Relaxed structures: Mn2TiSe4

Films of Mn2TiSe4 with (010) faces were cut to different thicknesses. Each has the bulk's composition, and bare surfaces. Indices refer to the conventional cell of the ordered crystal (Cm). The in-plane lattice was held at the bulk's, and all atoms relaxed.

Mn2TiSe4 (Cm), spin-polarized, relaxed in PBEsol:
{"group": "Cm", "cell": {"a": 13.089, "b": 3.488, "c": 6.158, "beta": 116.97}, "sites": [["Mn", "2a", 0.2562, 0, 0.2941], ["Mn", "2a", 0.4998, 0.5, 0.9844], ["Se", "2a", 0.1131, 0.5, 0.3006], ["Se", "2a", 0.1455, 0, 0.8407], ["Se", "2a", 0.3644, 0, 0.748], ["Se", "2a", 0.393, 0.5, 0.2524], ["Ti", "2a", 0.0072, 0.5, 0.5929]]}

The (010) surface of Mn2TiSe4 (Cm), 3.5 Å film, spin-polarized, relaxed in r2SCAN:
14
Lattice="12.2889 -0.0413 0 -0.1442 6.5879 0 0 0 14.7434" pbc="T T F"
Se 7.261 5.462 5.983
Se 10.843 1.741 6.11
Se 1.238 4.877 6.06
Se 4.6 1.884 6.248
Mn 9.163 0.195 7.315
Mn 0.22 0.224 7.363
Ti 5.932 0.2 7.384
Mn 2.947 3.509 7.428
Mn 6.292 3.497 7.38
Ti 12.005 3.474 7.359
Se 10.672 5.158 8.495
Se 4.626 5.056 8.633
Se 7.455 1.562 8.683
Se 1.189 2.189 8.761

The (010) surface of Mn2TiSe4 (Cm), 3.5 Å film, spin-polarized, relaxed in PBEsol:
14
Lattice="11.6673 -0.0005 0 -0.1165 6.1528 0 0 0 14.7434" pbc="T T F"
Se 6.939 5.083 5.922
Se 10.29 1.625 5.99
Se 1.227 4.597 6.001
Se 4.343 1.811 6.132
Mn 8.694 0.217 7.301
Mn 0.206 0.208 7.367
Ti 5.62 0.202 7.389
Mn 2.802 3.294 7.442
Mn 5.981 3.284 7.376
Ti 11.395 3.278 7.355
Se 10.118 4.887 8.612
Se 7.119 1.52 8.742
Se 1.163 2.006 8.822
Se 4.398 4.701 8.753

The (010) surface of Mn2TiSe4 (Cm), 5.2 Å film, spin-polarized, relaxed in r2SCAN:
21
Lattice="12.2889 -0.0413 0 -0.1442 6.5879 0 0 0 16.4868" pbc="T T F"
Se 1.068 4.152 5.167
Se 4.855 2.023 6.126
Se 10.761 0.895 6.284
Se 7.234 6.297 6.503
Mn 2.963 3.578 6.593
Ti 12.143 2.838 6.737
Mn 6.135 4.096 6.727
Mn 9.085 0.341 8.243
Ti 6.01 1.142 8.243
Se 1.638 1.87 8.243
Se 7.767 2.851 8.243
Se 10.845 4.306 8.243
Se 4.144 5.212 8.243
Mn 11.968 6.54 8.243
Ti 12.143 2.838 9.75
Mn 6.135 4.096 9.759
Mn 2.963 3.578 9.894
Se 7.234 6.297 9.984
Se 10.761 0.895 10.203
Se 4.855 2.023 10.36
Se 1.068 4.152 11.32

The (010) surface of Mn2TiSe4 (Cm), 5.2 Å film, spin-polarized, relaxed in PBEsol:
21
Lattice="11.6673 -0.0005 0 -0.1165 6.1528 0 0 0 16.4868" pbc="T T F"
Se 1.333 3.859 5.119
Se 4.691 1.899 6.085
Se 10.036 1.094 6.288
Se 6.982 5.629 6.465
Ti -0.011 2.826 6.753
Mn 2.891 3.254 6.764
Mn 5.573 3.823 7.028
Mn 11.281 0.319 8.243
Mn 8.55 0.391 8.243
Ti 5.753 0.611 8.243
Se 1.666 1.678 8.243
Se 7.262 2.701 8.243
Se 10.302 4.228 8.243
Se 3.799 4.991 8.243
Mn 5.573 3.823 9.458
Ti -0.011 2.826 9.733
Mn 2.891 3.254 9.723
Se 6.982 5.629 10.022
Se 10.036 1.094 10.199
Se 4.691 1.899 10.401
Se 1.333 3.859 11.368

The (010) surface of Mn2TiSe4 (Cm), 7.0 Å film, spin-polarized, relaxed in r2SCAN:
28
Lattice="12.2889 -0.0413 0 -0.1442 6.5879 0 0 0 18.2302" pbc="T T F"
Se 0.967 4.71 5.601
Se 4.705 1.883 5.921
Se 10.956 1.237 6.035
Se 7.323 5.933 6.17
Mn 2.897 3.492 6.697
Mn 6.206 3.784 6.867
Ti 12.014 3.153 7.017
Mn 0.208 6.409 7.484
Ti 5.846 0.531 7.601
Mn 9.263 0.37 7.794
Se 4.328 4.994 8.148
Se 10.608 4.662 8.294
Se 1.451 2.197 8.36
Se 7.527 2.261 8.373
Se 4.535 1.389 9.937
Se 7.523 5.47 9.871
Se 1.311 5.575 9.858
Se 10.545 1.679 10.082
Mn 3.047 3.685 10.437
Ti 11.918 3.804 10.629
Mn 6.425 3.095 10.746
Ti 5.798 6.468 11.214
Mn 0.134 0.51 11.363
Mn 9.114 0.178 11.533
Se 1.25 2.66 12.061
Se 4.74 4.552 12.195
Se 10.777 5.156 12.309
Se 7.184 1.395 12.63

The (010) surface of Mn2TiSe4 (Cm), 7.0 Å film, spin-polarized, relaxed in PBEsol:
28
Lattice="11.6673 -0.0005 0 -0.1165 6.1528 0 0 0 18.2302" pbc="T T F"
Se 1.034 4.712 5.634
Se 10.27 1.13 6.064
Se 4.449 1.623 6.209
Se 7.102 5.34 6.328
Mn 2.736 3.284 6.631
Ti 11.425 3.079 6.871
Mn 5.79 3.445 7.021
Mn 0.086 6.089 7.601
Mn 8.755 0.346 7.927
Ti 5.79 0.403 7.932
Se 4.049 4.588 8.222
Se 10.003 4.386 8.278
Se 1.366 2.116 8.364
Se 7.322 2.326 8.481
Se 1.43 5.403 9.749
Se 7.142 5.192 9.867
Se 4.227 1.31 9.952
Se 9.941 1.511 10.008
Mn 2.863 3.423 10.304
Ti 11.565 3.479 10.299
Mn 5.978 3.013 10.63
Mn 0.015 0.368 11.21
Ti 5.65 0.003 11.359
Mn 8.628 0.207 11.599
Se 1.327 2.264 11.902
Se 10.224 4.699 12.021
Se 4.378 4.207 12.167
Se 6.926 1.635 12.596

The (010) surface of Mn2TiSe4 (Cm), 8.7 Å film, spin-polarized, relaxed in r2SCAN:
35
Lattice="12.2889 -0.0413 0 -0.1442 6.5879 0 0 0 19.9736" pbc="T T F"
Se 0.949 4.762 5.608
Se 4.679 1.899 6.041
Se 10.916 1.017 6.101
Se 7.314 6.004 6.311
Mn 2.884 3.553 6.626
Mn 6.163 3.84 6.664
Ti 12.006 3.023 6.828
Mn 0.068 6.273 7.708
Ti 5.997 0.745 7.862
Mn 9.235 0.228 8.04
Se 7.716 2.519 8.105
Se 4.377 5.04 8.073
Se 10.51 4.352 8.162
Se 1.451 2.15 8.277
Se 10.768 1.053 9.987
Se 4.641 1.62 9.987
Ti 11.997 3.273 9.987
Mn 3.099 3.746 9.987
Mn 6.307 3.654 9.987
Se 1.215 5.444 9.987
Se 7.226 6.075 9.987
Se 1.451 2.15 11.697
Se 10.51 4.352 11.812
Mn 9.235 0.228 11.933
Se 7.716 2.519 11.869
Se 4.377 5.04 11.9
Ti 5.997 0.745 12.111
Mn 0.068 6.273 12.265
Ti 12.006 3.023 13.145
Mn 2.884 3.553 13.348
Mn 6.163 3.84 13.31
Se 7.314 6.004 13.663
Se 10.916 1.017 13.872
Se 4.679 1.899 13.932
Se 0.949 4.762 14.366

The (010) surface of Mn2TiSe4 (Cm), 8.7 Å film, spin-polarized, relaxed in PBEsol:
35
Lattice="11.6673 -0.0005 0 -0.1165 6.1528 0 0 0 19.9736" pbc="T T F"
Se 1.107 4.878 5.958
Se 4.397 1.601 6.245
Se 10.205 1.068 6.291
Se 7.013 5.388 6.426
Mn 2.804 3.345 6.768
Ti 11.469 3.061 6.888
Mn 5.821 3.378 6.995
Mn 11.533 6.056 8.015
Mn 8.681 0.213 8.089
Ti 5.791 0.623 8.076
Se 1.422 1.989 8.319
Se 7.464 2.418 8.35
Se 9.896 4.21 8.269
Se 4.25 4.552 8.348
Se 10.213 1.055 9.987
Se 4.267 1.349 9.987
Mn 5.783 3.247 9.987
Ti 11.532 3.346 9.987
Mn 2.794 3.363 9.987
Se 1.341 5.334 9.987
Se 7.031 5.45 9.987
Se 7.464 2.418 11.624
Se 4.25 4.552 11.625
Se 1.422 1.989 11.655
Se 9.896 4.21 11.705
Mn 8.681 0.213 11.885
Ti 5.791 0.623 11.898
Mn 11.533 6.056 11.958
Mn 5.821 3.378 12.979
Ti 11.469 3.061 13.085
Mn 2.804 3.345 13.206
Se 7.013 5.388 13.547
Se 10.205 1.068 13.683
Se 4.397 1.601 13.728
Se 1.107 4.878 14.016
